Relaxed surfaces of Hf4B7Pb (P-6m2)

Miller indices refer to the conventional cell with roughly a = 3.2 Å, c = 32.9 Å. A slab's termination, or an adsorbate's site, needn't be the most stable one. Unless it was free, the lattice is the bulk crystal's, which may come from another functional.

A (0001) slab (14 B, 8 Hf and 2 Pb atoms), relaxed in r2SCAN:
24
Lattice="3.1602 0 0 -1.5801 2.7368 0 0 0 44.5353" pbc="T T F"
Pb 0 1.825 7.473
Hf 0 0 10.19
B 1.58 0.912 11.852
B 0 1.825 11.864
Hf 0 0 13.594
B 1.58 0.912 15.332
B 0 1.825 15.335
Hf 0 0 17.075
B 1.58 0.912 18.801
B 0 1.825 18.802
Hf 0 0 20.531
B 1.58 0.912 22.268
B 0 1.825 22.268
Hf 0 0 24.004
B 1.58 0.912 25.735
B 0 1.825 25.734
Hf 0 0 27.461
B 1.58 0.912 29.203
B 0 1.825 29.2
Hf 0 0 30.941
B 1.58 0.912 32.683
B 0 1.825 32.671
Hf 0 0 34.345
Pb 0 1.825 37.062

A (10-15) slab (70 B, 40 Hf and 10 Pb atoms), relaxed in r2SCAN with the first 41 atoms held:
120
Lattice="3.1602 0 0 1.5801 35.8355 0 0 0 27.529" pbc="T T F"
Hf 1.58 35.35 11.535
B 1.58 25.945 11.598
Hf 1.58 6.97 11.655
B 3.16 33.397 11.716
B 3.16 5.013 11.833
Pb 1.58 13.3 12.296
B 3.16 25.595 12.441
Hf 1.58 23.64 12.62
B 1.58 33.049 12.559
B 1.58 4.666 12.677
Hf 3.16 31.096 12.739
B 3.16 21.693 12.802
Hf 3.16 2.709 12.856
B 1.58 29.149 12.922
B 1.58 0.764 13.039
Hf 1.58 10.114 12.954
B 3.16 8.22 13.158
B 1.58 21.337 13.642
Pb 1.58 16.613 13.665
B 3.16 28.801 13.765
B 3.16 0.416 13.882
Hf 3.16 19.451 13.85
Hf 1.58 26.856 13.948
B 1.58 7.88 14.005
B 3.16 24.9 14.128
Hf 3.16 34.304 14.065
Hf 3.16 5.925 14.184
B 1.58 32.352 14.245
B 1.58 3.968 14.363
Pb 3.16 12.255 14.825
B 1.58 24.55 14.97
Hf 3.16 22.595 15.149
B 3.16 32.003 15.088
B 3.16 3.621 15.207
B 1.58 20.648 15.332
Hf 1.58 30.051 15.269
Hf 1.58 1.664 15.385
Hf 3.16 9.069 15.483
B 3.16 28.104 15.451
B 1.58 35.554 15.568
B 1.58 7.175 15.688
B 1.58 34.988 7.623
B 1.58 6.602 7.744
Hf 1.58 11.941 7.746
Hf 1.58 25.727 7.663
Hf 3.16 33.223 7.69
Hf 3.16 4.849 7.803
B 3.16 23.959 7.854
B 1.58 31.33 7.978
B 1.58 3.011 8.093
Pb 1.58 19.037 8.121
B 3.16 10.363 8.221
B 1.58 23.515 8.511
B 3.16 30.906 8.644
B 3.16 2.546 8.744
Hf 3.16 21.682 8.784
Hf 1.58 0.535 8.886
B 1.58 9.94 8.935
Hf 1.58 28.988 8.925
Hf 3.16 7.959 9.033
Pb 3.16 14.302 9.105
B 3.16 27.024 9.076
B 1.58 34.411 9.245
B 1.58 6.02 9.366
B 1.58 26.657 9.903
Hf 3.16 24.745 10.139
B 3.16 34.078 10.055
B 3.16 5.681 10.177
B 1.58 22.786 10.27
Hf 1.58 32.138 10.255
Hf 1.58 3.742 10.376
Hf 3.16 11.198 10.439
B 3.16 30.204 10.391
B 3.16 1.788 10.469
B 1.58 9.258 10.602
Pb 3.16 17.721 10.823
B 3.16 22.413 11.097
B 1.58 29.838 11.217
B 1.58 1.448 11.312
Hf 1.58 20.526 11.269
B 3.16 8.919 11.442
Hf 3.16 27.895 11.416
B 3.16 20.261 16.156
Hf 1.58 18.345 16.336
B 1.58 27.781 16.309
Hf 3.16 25.815 16.429
B 3.16 35.217 16.431
B 3.16 6.819 16.538
Hf 1.58 33.264 16.537
Pb 3.16 15.477 16.633
Hf 1.58 4.856 16.651
B 1.58 23.877 16.675
B 3.16 31.331 16.744
B 3.16 2.919 16.858
B 3.16 23.524 17.514
B 1.58 30.988 17.554
B 1.58 2.572 17.665
Pb 1.58 11.026 17.696
Hf 1.58 21.52 17.687
B 3.16 19.579 17.833
Hf 3.16 29.054 17.885
Hf 3.16 0.62 18.009
B 1.58 27.091 18.018
Hf 1.58 7.892 18.077
B 3.16 34.463 18.167
B 3.16 6.036 18.287
B 1.58 19.164 18.554
B 3.16 26.639 18.687
B 1.58 33.997 18.817
B 1.58 5.595 18.931
Hf 3.16 17.547 19.028
Hf 1.58 24.902 18.971
Hf 3.16 32.161 19.113
Hf 3.16 3.731 19.229
B 1.58 30.405 19.175
B 1.58 1.984 19.285
B 3.16 22.853 19.272
Pb 1.58 14.748 19.626
B 1.58 22.671 19.729
Pb 3.16 9.554 20.377

A (10-13) slab (56 B, 32 Hf and 8 Pb atoms), relaxed in r2SCAN with the first 39 atoms held:
96
Lattice="3.1602 0 0 1.5801 34.1224 0 0 0 25.6773" pbc="T T F"
B 3.16 9.665 10.89
B 3.16 2.485 10.99
B 3.16 33.025 11.042
Pb 1.58 14.114 11.053
B 3.16 25.858 11.145
B 1.58 22.262 11.193
Hf 1.58 7.759 11.358
Hf 1.58 31.121 11.51
Hf 3.16 20.427 11.678
B 3.16 5.85 11.824
B 1.58 2.266 11.876
Pb 1.58 17.594 11.916
B 1.58 25.636 12.03
B 3.16 29.223 11.979
Hf 1.58 11.061 12.176
Hf 3.16 0.368 12.345
Hf 3.16 23.729 12.497
B 1.58 5.632 12.71
B 3.16 9.219 12.659
B 3.16 32.586 12.813
B 1.58 29.003 12.864
B 1.58 21.831 12.966
Hf 3.16 3.723 13.177
Hf 3.16 27.106 13.334
B 1.58 9.007 13.547
B 1.58 1.827 13.647
Pb 3.16 13.456 13.71
B 1.58 32.366 13.698
B 3.16 21.603 13.85
B 1.58 25.199 13.801
Hf 3.16 7.101 14.014
Hf 3.16 30.462 14.166
Hf 1.58 19.769 14.335
B 3.16 1.607 14.532
B 1.58 5.192 14.481
Pb 3.16 16.935 14.572
B 1.58 28.564 14.636
B 3.16 24.978 14.686
Hf 3.16 10.403 14.833
B 3.16 33.755 7.817
Hf 3.16 4.991 7.983
B 1.58 22.949 8.004
Hf 3.16 28.34 8.136
B 1.58 10.22 8.345
Pb 3.16 14.896 8.251
B 1.58 33.651 8.319
B 1.58 3.286 8.435
B 3.16 22.85 8.484
B 1.58 26.64 8.595
Hf 3.16 8.476 8.705
Pb 3.16 18.219 8.909
Hf 3.16 31.722 8.912
Hf 1.58 20.929 9.089
B 3.16 2.97 9.195
B 1.58 6.504 9.175
B 3.16 26.322 9.345
B 1.58 29.843 9.341
Hf 3.16 11.631 9.37
Hf 1.58 1.071 9.658
Hf 1.58 24.434 9.813
B 3.16 6.292 10.046
B 1.58 9.861 10.054
B 3.16 29.62 10.209
B 1.58 33.246 10.154
B 3.16 22.465 10.306
Hf 1.58 4.409 10.579
Hf 1.58 27.773 10.733
Hf 3.16 33.816 14.941
Hf 1.58 23.058 15.094
B 1.58 8.576 15.279
B 3.16 4.981 15.386
B 3.16 28.342 15.523
B 1.58 31.966 15.465
B 3.16 21.203 15.614
Hf 1.58 2.996 15.825
Hf 1.58 26.403 16.021
B 3.16 8.362 16.124
B 3.16 1.132 16.328
B 3.16 31.748 16.335
B 1.58 20.98 16.48
B 3.16 24.506 16.487
Hf 1.58 6.535 16.734
Pb 1.58 12.591 16.798
Hf 1.58 29.87 16.767
Hf 3.16 19.197 16.982
B 1.58 0.823 17.081
B 3.16 4.512 17.216
B 1.58 24.195 17.238
B 3.16 27.945 17.36
Hf 1.58 9.612 17.521
Hf 1.58 33.245 17.544
Pb 1.58 16.476 17.585
B 1.58 4.365 17.686
Hf 3.16 22.474 17.695
B 3.16 8.004 17.817
B 1.58 27.836 17.862

A (10-15) slab (70 B, 40 Hf and 10 Pb atoms), relaxed in r2SCAN with the first 43 atoms held:
120
Lattice="3.1602 0 0 1.5801 35.8355 0 0 0 27.5622" pbc="T T F"
Pb 1.58 13.3 11.816
B 3.16 25.595 11.961
Hf 1.58 23.64 12.14
B 1.58 33.049 12.079
B 1.58 4.666 12.197
B 3.16 21.693 12.322
Hf 3.16 31.096 12.259
Hf 3.16 2.709 12.376
B 1.58 29.149 12.442
Hf 1.58 10.114 12.474
B 1.58 0.764 12.559
B 3.16 8.22 12.679
Pb 1.58 16.613 13.185
B 1.58 21.337 13.162
B 3.16 28.801 13.285
B 3.16 0.416 13.402
Hf 3.16 19.451 13.37
B 1.58 7.88 13.525
Hf 1.58 26.856 13.469
B 3.16 24.9 13.648
Hf 3.16 34.304 13.585
Hf 3.16 5.925 13.704
B 1.58 32.352 13.765
B 1.58 3.968 13.883
Pb 3.16 12.255 14.346
B 1.58 24.55 14.49
B 3.16 32.003 14.608
B 3.16 3.621 14.727
Hf 3.16 22.595 14.669
Hf 1.58 30.051 14.789
Hf 1.58 1.664 14.905
B 1.58 20.648 14.852
Hf 3.16 9.069 15.003
B 3.16 28.104 14.972
B 1.58 35.554 15.088
B 1.58 7.175 15.208
Pb 3.16 15.568 15.714
B 3.16 20.292 15.692
B 1.58 27.756 15.814
Hf 1.58 18.406 15.9
B 3.16 35.206 15.932
Hf 3.16 25.811 15.998
B 3.16 6.834 16.054
Pb 1.58 19.125 7.672
B 1.58 2.65 7.8
B 3.16 10.103 7.912
B 3.16 2.458 8.255
Hf 3.16 21.772 8.256
B 1.58 23.441 8.258
B 1.58 9.916 8.378
Hf 1.58 29 8.418
B 3.16 30.751 8.354
Hf 1.58 0.415 8.561
Hf 3.16 7.894 8.676
B 3.16 27.166 8.72
B 1.58 34.512 8.844
B 1.58 6.105 8.956
Pb 3.16 14.406 9.111
B 1.58 26.708 9.371
Hf 3.16 24.742 9.549
B 3.16 34.061 9.512
Hf 1.58 32.1 9.645
B 3.16 5.713 9.659
Hf 1.58 3.788 9.843
Hf 3.16 11.169 9.925
B 1.58 22.773 9.862
B 3.16 1.786 10.015
B 3.16 30.17 9.975
B 1.58 9.243 10.137
Pb 3.16 17.698 10.301
B 3.16 22.397 10.651
Hf 1.58 20.488 10.808
B 1.58 29.828 10.787
B 1.58 1.436 10.854
B 3.16 8.914 10.983
Hf 3.16 27.9 10.998
B 1.58 25.948 11.107
Hf 1.58 35.34 11.104
Hf 1.58 6.975 11.226
B 3.16 33.37 11.223
B 3.16 5.017 11.369
Hf 1.58 33.27 16.12
Hf 1.58 4.862 16.221
B 1.58 23.873 16.217
B 3.16 31.321 16.312
B 3.16 2.919 16.421
Hf 1.58 21.569 17.148
B 3.16 23.532 17.059
B 1.58 30.956 17.139
B 1.58 2.552 17.244
Pb 1.58 11.072 17.241
Hf 3.16 29.019 17.275
Hf 3.16 0.595 17.394
B 3.16 19.633 17.364
B 1.58 27.08 17.476
Hf 1.58 7.944 17.608
B 3.16 34.512 17.634
B 3.16 6.062 17.717
B 1.58 19.301 18.17
B 3.16 26.748 18.289
B 1.58 5.689 18.534
B 1.58 34.152 18.464
Pb 1.58 14.5 18.553
Hf 3.16 17.426 18.586
Hf 3.16 32.177 18.607
Hf 3.16 3.767 18.729
Hf 1.58 24.797 18.652
B 3.16 22.782 18.774
B 1.58 30.258 18.885
B 1.58 1.859 18.992
B 1.58 22.315 19.434
B 3.16 29.838 19.551
B 3.16 1.422 19.67
Hf 3.16 20.504 19.724
B 1.58 18.695 19.794
Hf 1.58 27.943 19.841
B 3.16 26.178 19.911
Hf 3.16 35.483 19.865
Hf 3.16 6.719 20.006
Pb 3.16 9.706 19.989

A (10-14) slab (56 B, 32 Hf and 8 Pb atoms), relaxed in r2SCAN with the first 36 atoms held:
96
Lattice="3.1602 0 0 0 34.8822 0 0 0 25.2548" pbc="T T F"
B 1.58 21.849 10.719
Hf 1.58 10.605 10.846
B 0 25.437 10.945
B 1.58 5.152 10.965
Pb 1.58 17.139 11.084
Hf 0 19.982 11.063
B 0 8.731 11.188
Hf 0 3.213 11.285
B 0 32.592 11.388
B 1.58 1.286 11.609
Hf 1.58 30.657 11.709
B 1.58 25.15 11.81
B 0 28.729 12.033
B 1.58 8.453 12.056
Hf 0 23.212 12.131
Hf 0 6.517 12.377
B 0 1 12.475
B 1.58 21.284 12.454
Pb 0 12.876 12.558
B 1.58 4.578 12.697
Hf 1.58 33.954 12.799
B 1.58 28.443 12.899
B 0 32.019 13.12
Hf 0 26.516 13.223
B 0 20.99 13.318
Hf 0 9.747 13.445
B 1.58 24.578 13.543
B 0 4.293 13.564
Pb 0 16.28 13.683
Hf 1.58 19.123 13.662
B 1.58 7.873 13.786
Hf 1.58 2.354 13.884
B 1.58 31.733 13.986
B 0 0.427 14.208
Hf 0 29.798 14.308
B 0 24.291 14.409
Hf 1.58 0.685 7.708
B 1.58 6.108 7.805
B 1.58 30.039 7.841
Hf 0 28.299 8.033
B 0 33.856 8.037
Hf 0 11.212 8.159
Pb 0 18.311 8.198
B 0 5.96 8.296
B 0 22.717 8.268
Hf 1.58 21.051 8.392
B 1.58 26.485 8.459
Hf 1.58 3.993 8.743
B 1.58 9.627 8.693
B 1.58 33.443 8.735
B 0 2.103 9.023
Hf 0 31.493 9.031
B 0 26.067 9.139
B 0 9.289 9.46
Pb 1.58 13.636 9.451
Hf 1.58 24.115 9.472
B 1.58 29.582 9.502
Hf 1.58 7.376 9.767
B 1.58 1.806 9.873
B 0 22.18 9.92
B 0 5.421 10.095
B 0 29.287 10.332
Hf 0 34.81 10.255
B 1.58 32.859 10.513
Hf 1.58 27.376 10.678
B 0 7.586 14.645
B 1.58 27.88 14.609
Hf 1.58 22.363 14.674
Hf 1.58 5.638 14.911
B 0 20.453 15.038
B 1.58 0.135 15.075
B 0 3.757 15.294
Pb 1.58 11.905 15.442
B 0 27.589 15.438
Hf 0 33.036 15.427
B 1.58 31.112 15.788
B 1.58 20.185 15.866
Hf 1.58 25.677 15.908
B 1.58 3.463 16.143
Hf 1.58 8.807 16.087
B 0 23.695 16.201
Hf 0 1.562 16.427
B 0 6.975 16.435
Hf 0 18.353 16.428
Pb 1.58 15.432 16.546
B 0 30.752 16.498
B 1.58 23.279 16.89
Hf 1.58 28.883 16.911
B 1.58 34.485 16.879
B 1.58 6.581 17.13
B 0 27.135 17.099
Hf 0 21.502 17.323
B 0 34.325 17.369
Hf 0 4.854 17.463
B 1.58 19.703 17.534
Pb 0 10.733 18.184

A (10-14) slab (56 B, 32 Hf and 8 Pb atoms), relaxed in r2SCAN with the first 36 atoms held:
96
Lattice="3.1602 0 0 0 34.8822 0 0 0 25.1729" pbc="T T F"
Hf 1.58 20.841 10.64
Pb 0 17.998 10.661
B 1.58 9.59 10.765
Hf 1.58 4.072 10.862
B 1.58 33.451 10.965
B 0 2.145 11.186
Hf 0 31.516 11.286
B 0 26.009 11.387
B 0 9.312 11.633
B 1.58 29.588 11.61
Hf 1.58 24.071 11.708
Hf 1.58 7.376 11.954
B 0 22.142 12.031
B 1.58 1.859 12.052
Pb 1.58 13.735 12.135
B 0 5.437 12.274
Hf 0 34.812 12.376
B 0 29.301 12.476
B 1.58 32.878 12.697
Hf 1.58 27.375 12.8
B 1.58 21.849 12.895
Hf 1.58 10.605 13.022
B 1.58 5.152 13.141
B 0 25.437 13.12
Hf 0 19.982 13.239
Pb 1.58 17.139 13.26
B 0 8.731 13.363
Hf 0 3.213 13.461
B 0 32.592 13.563
B 1.58 1.286 13.785
Hf 1.58 30.657 13.885
B 1.58 25.15 13.986
B 1.58 8.453 14.232
B 0 28.729 14.208
Hf 0 23.212 14.306
Hf 0 6.517 14.553
Hf 1.58 29.007 7.706
Hf 1.58 12.109 7.779
Pb 1.58 19.17 7.759
B 1.58 23.569 7.846
B 1.58 34.436 7.804
Hf 0 21.904 7.979
B 0 27.297 8.039
B 1.58 6.741 8.073
Hf 0 4.989 8.26
B 0 10.541 8.303
B 0 34.276 8.293
B 1.58 3.122 8.668
B 1.58 26.89 8.739
Hf 1.58 32.314 8.749
B 1.58 10.152 9.037
B 0 30.415 9.023
Pb 0 14.54 9.065
Hf 0 24.965 9.061
Hf 0 8.183 9.282
B 0 2.763 9.382
B 1.58 23.035 9.502
Hf 1.58 0.841 9.746
B 1.58 6.268 9.735
B 1.58 30.119 9.873
B 0 33.74 10.097
B 0 22.715 10.314
Hf 0 28.24 10.258
Hf 0 11.495 10.464
B 1.58 26.293 10.52
B 0 5.99 10.568
B 1.58 21.301 14.623
B 0 1.016 14.66
B 1.58 4.59 14.846
Hf 1.58 33.949 14.918
Pb 0 12.751 15.028
B 1.58 28.439 15.077
B 0 32.068 15.3
Hf 0 26.468 15.425
B 0 21.04 15.454
B 0 4.294 15.676
Hf 0 9.652 15.677
B 1.58 24.542 15.777
Hf 1.58 19.207 16.012
Hf 1.58 2.375 16.141
B 1.58 7.822 16.079
Pb 0 16.299 16.13
B 1.58 31.772 16.15
B 0 0.426 16.438
Hf 0 29.874 16.427
B 0 24.186 16.495
B 0 7.428 16.751
Hf 1.58 22.359 16.917
B 1.58 27.91 16.878
B 1.58 0.015 17.135
B 0 20.561 17.127
Hf 1.58 5.565 17.16
B 0 3.825 17.337
B 0 27.756 17.369
Hf 0 33.186 17.467
Pb 1.58 11.584 17.772

A (10-12) slab (56 B, 32 Hf and 8 Pb atoms), relaxed in r2SCAN with the first 35 atoms held:
96
Lattice="3.1602 0 0 0 33.5691 0 0 0 25.6728" pbc="T T F"
B 0 6.244 10.816
B 1.58 2.675 11.151
Hf 0 30.964 11.203
B 1.58 25.689 11.256
B 0 9.668 11.382
B 0 22.108 11.589
B 1.58 6.097 11.717
Hf 0 0.82 11.769
B 1.58 29.109 11.821
Pb 0 13.975 12.094
Hf 1.58 20.318 12.218
B 0 25.538 12.156
Hf 0 4.231 12.333
B 1.58 9.527 12.284
B 1.58 32.528 12.386
Pb 0 17.512 12.679
B 0 28.96 12.721
Hf 1.58 23.674 12.772
Hf 0 7.664 12.9
B 1.58 2.377 12.951
Hf 1.58 27.107 13.34
B 0 32.379 13.286
B 0 21.819 13.39
B 1.58 5.798 13.517
Hf 0 11.02 13.455
B 0 2.229 13.851
Hf 1.58 30.518 13.903
B 0 25.242 13.956
B 1.58 9.222 14.083
B 1.58 21.662 14.289
B 0 5.651 14.417
Hf 1.58 0.374 14.47
B 0 28.663 14.522
Pb 1.58 13.529 14.794
B 1.58 25.092 14.856
Hf 0 8.484 7.611
B 1.58 3.222 7.891
B 0 33.117 8.041
Hf 0 11.757 8.053
Hf 1.58 27.943 8.06
B 1.58 6.805 8.211
B 0 22.58 8.339
B 0 3.117 8.372
Hf 1.58 31.456 8.507
B 1.58 10.044 8.701
B 0 26.285 8.652
B 1.58 22.518 8.837
Pb 1.58 14.325 8.885
Hf 1.58 1.12 8.991
B 0 6.566 8.984
B 0 29.543 9.132
B 1.58 26.027 9.434
Hf 1.58 4.746 9.634
B 0 9.914 9.59
Hf 0 20.669 9.582
Pb 1.58 17.939 9.706
B 0 32.935 9.762
Hf 0 24.171 10.043
B 1.58 29.399 10.015
B 0 2.808 10.23
Hf 1.58 8.12 10.258
B 1.58 32.793 10.624
Hf 1.58 11.466 10.702
B 1.58 22.251 10.691
Hf 0 27.574 10.696
Hf 1.58 3.763 14.976
B 0 9.103 14.992
Hf 0 19.867 14.957
B 0 32.114 15.049
Hf 0 23.215 15.414
B 1.58 28.53 15.442
Hf 1.58 7.167 15.622
B 0 1.938 15.658
Pb 1.58 17.081 15.801
B 1.58 31.972 15.911
Hf 0 26.591 16.038
B 1.58 21.419 16.09
B 0 5.308 16.238
Hf 1.58 10.689 16.166
B 1.58 1.795 16.541
B 1.58 24.773 16.687
Hf 0 30.218 16.683
B 0 8.803 16.845
B 1.58 5.052 17.019
B 0 21.278 16.971
Hf 0 33.451 17.166
B 1.58 8.726 17.341
B 1.58 28.22 17.301
B 0 24.529 17.46
Hf 0 3.394 17.613
B 1.58 31.789 17.632
Pb 0 13.111 17.735
Hf 1.58 19.6 17.703
B 0 28.114 17.781
Hf 1.58 22.859 18.065
Pb 0 17.023 18.828

A (10-11) slab (56 B, 32 Hf and 8 Pb atoms), relaxed in r2SCAN with the first 36 atoms held:
96
Lattice="3.1602 0 0 1.5801 33.2327 0 0 0 25.8191" pbc="T T F"
B 3.16 29.254 10.903
Hf 3.16 8.192 10.994
B 1.58 22.257 11.24
B 3.16 32.707 11.189
Hf 3.16 11.583 11.274
B 1.58 2.927 11.474
B 1.58 25.722 11.527
B 1.58 6.383 11.759
B 1.58 29.178 11.812
B 1.58 9.841 12.045
Hf 3.16 20.523 12.013
B 1.58 32.632 12.098
Hf 3.16 23.913 12.293
B 3.16 2.853 12.383
Pb 1.58 14.192 12.405
Hf 3.16 27.381 12.579
B 3.16 6.309 12.669
Pb 1.58 17.764 12.7
Hf 3.16 30.827 12.864
B 3.16 9.774 12.955
Hf 1.58 1.054 13.15
B 1.58 22.115 13.059
B 1.58 25.573 13.345
Hf 1.58 4.499 13.435
B 1.58 29.028 13.631
Hf 1.58 7.967 13.721
B 1.58 32.481 13.916
Hf 1.58 11.357 14.001
B 3.16 22.031 13.968
B 3.16 2.702 14.201
B 3.16 25.496 14.254
B 3.16 6.157 14.487
B 3.16 28.953 14.54
Hf 1.58 20.298 14.74
B 3.16 9.616 14.773
B 3.16 32.406 14.825
B 3.16 10.11 7.635
Hf 1.58 1.493 7.811
B 1.58 22.401 7.971
Hf 1.58 4.926 8.09
B 1.58 25.988 8.214
Hf 1.58 8.445 8.269
Hf 1.58 11.638 8.433
B 3.16 22.35 8.473
B 1.58 29.459 8.5
B 1.58 33.102 8.538
B 3.16 25.935 8.745
B 3.16 3.157 8.768
B 3.16 6.585 9.031
B 3.16 29.445 9.022
Pb 3.16 14.276 9.294
B 3.16 32.91 9.329
B 3.16 10.025 9.383
Hf 1.58 20.606 9.384
Hf 1.58 24.091 9.566
B 1.58 3.075 9.664
Pb 3.16 17.882 9.699
B 1.58 6.526 9.93
Hf 1.58 27.595 9.873
Hf 1.58 31.131 10.122
B 1.58 9.976 10.25
B 3.16 22.288 10.339
Hf 3.16 1.316 10.475
B 3.16 25.784 10.62
Hf 3.16 4.727 10.722
Hf 1.58 23.701 15.003
B 1.58 2.599 15.108
Hf 1.58 27.156 15.293
B 1.58 6.112 15.412
Pb 3.16 13.854 15.496
Hf 1.58 30.56 15.542
B 1.58 9.56 15.625
B 3.16 21.925 15.776
Hf 3.16 0.743 15.895
Pb 3.16 17.607 15.864
Hf 3.16 4.272 16.121
B 3.16 25.357 16.068
B 3.16 28.802 16.354
Hf 3.16 7.824 16.502
B 1.58 21.867 16.668
B 3.16 32.203 16.69
Hf 3.16 11.023 16.859
B 1.58 2.429 16.99
B 1.58 25.284 16.973
B 1.58 28.711 17.249
B 1.58 5.944 17.298
B 1.58 9.421 17.352
B 3.16 2.419 17.514
Hf 3.16 20.264 17.544
B 1.58 32.009 17.478
Hf 3.16 23.505 17.643
B 3.16 5.846 17.799
Hf 3.16 26.94 17.924
Hf 3.16 30.388 18.204
Pb 1.58 13.491 18.453
Pb 1.58 17.818 18.901

A (10-13) slab (56 B, 32 Hf and 8 Pb atoms), relaxed in r2SCAN with the first 37 atoms held:
96
Lattice="3.1602 0 0 1.5801 34.1224 0 0 0 25.5342" pbc="T T F"
B 3.16 4.533 10.836
B 1.58 0.949 10.887
Pb 1.58 16.276 10.927
B 1.58 24.319 11.042
B 3.16 27.906 10.991
Hf 1.58 9.744 11.188
Hf 1.58 33.173 11.357
Hf 3.16 22.412 11.509
B 1.58 4.315 11.722
B 3.16 7.901 11.671
B 3.16 31.269 11.824
B 1.58 27.686 11.876
B 1.58 20.514 11.978
Hf 3.16 2.406 12.188
Hf 3.16 25.789 12.346
B 1.58 7.69 12.558
B 1.58 0.509 12.658
Pb 3.16 12.139 12.721
B 1.58 31.049 12.71
B 1.58 23.882 12.813
B 3.16 20.286 12.861
Hf 3.16 5.784 13.026
Hf 3.16 29.145 13.178
Hf 1.58 18.452 13.346
B 3.16 0.29 13.544
B 1.58 3.875 13.492
Pb 3.16 15.618 13.584
B 1.58 27.247 13.647
B 3.16 23.661 13.698
Hf 3.16 9.085 13.844
Hf 3.16 32.514 14.013
Hf 1.58 21.753 14.165
B 1.58 7.243 14.327
B 3.16 3.657 14.378
B 3.16 27.027 14.532
B 1.58 30.61 14.481
B 3.16 19.855 14.634
B 3.16 21.528 7.706
Hf 3.16 7.028 7.83
B 1.58 25.147 7.838
Pb 3.16 17.14 7.95
Hf 1.58 19.878 7.986
Hf 3.16 30.418 7.98
B 1.58 5.328 8.288
B 3.16 25.003 8.307
B 3.16 1.495 8.359
B 1.58 28.712 8.438
Hf 3.16 10.289 8.594
Hf 3.16 33.912 8.697
Hf 1.58 22.984 8.798
B 3.16 4.98 9.02
B 1.58 8.518 9.042
B 3.16 28.395 9.196
B 1.58 31.936 9.173
Hf 1.58 3.042 9.437
B 3.16 21.14 9.401
Pb 1.58 12.796 9.663
Hf 1.58 26.524 9.696
B 3.16 8.293 9.914
B 3.16 31.711 10.042
B 3.16 1.182 10.056
B 3.16 24.534 10.138
B 1.58 20.916 10.236
Hf 1.58 6.45 10.429
Hf 1.58 29.834 10.578
Hf 3.16 19.081 10.687
Hf 1.58 1.757 14.785
Hf 1.58 25.104 14.942
B 3.16 7.037 15.222
B 1.58 34.016 15.272
B 3.16 30.411 15.389
B 1.58 19.643 15.468
B 3.16 23.229 15.475
Hf 1.58 5.065 15.69
Pb 1.58 11.473 15.662
Hf 1.58 28.415 15.827
B 3.16 33.832 16.124
B 3.16 3.172 16.174
Hf 3.16 17.882 16.167
B 1.58 23.009 16.344
B 3.16 26.544 16.325
Hf 1.58 8.484 16.526
Pb 1.58 15.007 16.529
Hf 3.16 21.055 16.823
Hf 1.58 32.01 16.768
B 1.58 2.873 16.914
B 3.16 6.578 17.048
B 1.58 26.224 17.082
B 1.58 19.33 17.183
B 3.16 29.953 17.213
Hf 3.16 1.099 17.487
B 1.58 6.445 17.541
Hf 3.16 24.522 17.54
B 1.58 29.81 17.675
B 3.16 33.489 17.821
Pb 3.16 10.526 18.511
